Relaxed structures: HfS2 on BiOI

In the stack, the two sheets are strained by up to about 3% to share a cell.

The stack (Bi22Hf16I22O22S32), relaxed in r2SCAN+rVV10:
114
Lattice="12.8459 0 0 -3.905 13.9049 0 0 0 26.5718" pbc="T T F"
I 4.494 0.633 7.022
I 0.635 1.897 7.022
I 9.623 3.16 7.022
I 5.765 4.424 7.023
I 1.906 5.689 7.022
I -1.952 6.952 7.022
I 7.035 8.216 7.022
I 3.176 9.481 7.023
I -0.682 10.745 7.022
I 8.306 12.009 7.022
I 4.447 13.273 7.022
Bi 10.917 0.632 8.868
Bi 7.06 1.895 8.869
Bi 3.201 3.159 8.868
Bi -0.66 4.424 8.868
Bi 8.328 5.689 8.868
Bi 4.47 6.954 8.868
Bi 0.612 8.217 8.869
Bi 9.601 9.482 8.869
Bi 5.741 10.745 8.868
Bi 1.882 12.009 8.868
Bi -1.977 13.273 8.868
O 0 0 10.069
O 6.421 0 10.089
O 2.564 1.265 10.09
O 8.987 1.265 10.07
O 5.129 2.529 10.07
O 11.552 2.528 10.089
O 1.271 3.793 10.071
O 7.694 3.793 10.09
O 3.835 5.055 10.089
O 10.259 5.056 10.07
O -0.023 6.32 10.089
O 6.401 6.32 10.069
O 2.542 7.584 10.069
O 8.965 7.583 10.088
O -1.318 8.849 10.069
O 5.107 8.85 10.088
O 1.248 10.113 10.089
O 7.669 10.113 10.07
O -2.611 11.378 10.088
O 3.811 11.377 10.07
O -0.046 12.641 10.07
O 6.374 12.641 10.088
Bi 4.497 0.632 11.291
Bi 0.637 1.897 11.29
Bi 9.623 3.16 11.29
Bi 5.764 4.423 11.288
Bi 1.904 5.687 11.288
Bi 10.891 6.951 11.287
Bi 7.033 8.217 11.288
Bi 3.175 9.484 11.289
Bi -0.682 10.747 11.29
Bi 8.307 12.009 11.291
Bi 4.45 13.271 11.292
I 10.911 0.624 13.135
I 7.048 1.892 13.136
I 3.193 3.158 13.14
I -0.655 4.422 13.141
I 8.341 5.687 13.133
I 4.484 6.955 13.122
I 0.618 8.225 13.119
I 9.597 9.492 13.126
I 5.737 10.752 13.137
I 1.88 12.007 13.142
I -1.979 13.266 13.139
S 2.293 0.76 16.68
S 11.686 1.631 16.683
S 8.232 2.496 16.682
S 4.776 3.365 16.679
S 1.317 4.232 16.675
S 10.703 5.104 16.679
S 7.244 5.97 16.685
S 3.788 6.838 16.694
S 0.336 7.701 16.695
S 9.73 8.573 16.691
S 6.276 9.44 16.679
S 2.819 10.314 16.671
S -0.636 11.182 16.667
S 8.753 12.056 16.666
S 5.298 12.923 16.67
S 1.842 13.797 16.675
Hf 0.311 0.171 18.131
Hf 9.701 1.04 18.132
Hf 6.246 1.91 18.134
Hf 2.79 2.779 18.134
Hf -0.666 3.649 18.136
Hf 8.724 4.516 18.137
Hf 5.268 5.384 18.139
Hf 1.811 6.251 18.141
Hf -1.644 7.12 18.141
Hf 7.747 7.99 18.138
Hf 4.292 8.86 18.136
Hf 0.837 9.73 18.132
Hf -2.618 10.599 18.13
Hf 6.772 11.468 18.128
Hf 3.316 12.337 18.127
Hf -0.139 13.206 18.128
S 7.72 0.45 19.585
S 4.263 1.321 19.586
S 0.809 2.19 19.588
S 10.198 3.06 19.588
S 6.742 3.927 19.591
S 3.285 4.795 19.592
S -0.17 5.663 19.594
S 9.22 6.534 19.593
S 5.766 7.405 19.592
S 2.31 8.277 19.589
S -1.145 9.146 19.588
S 8.245 10.016 19.585
S 4.79 10.882 19.584
S 1.334 11.751 19.584
S -2.12 12.618 19.584
S 7.269 13.487 19.585
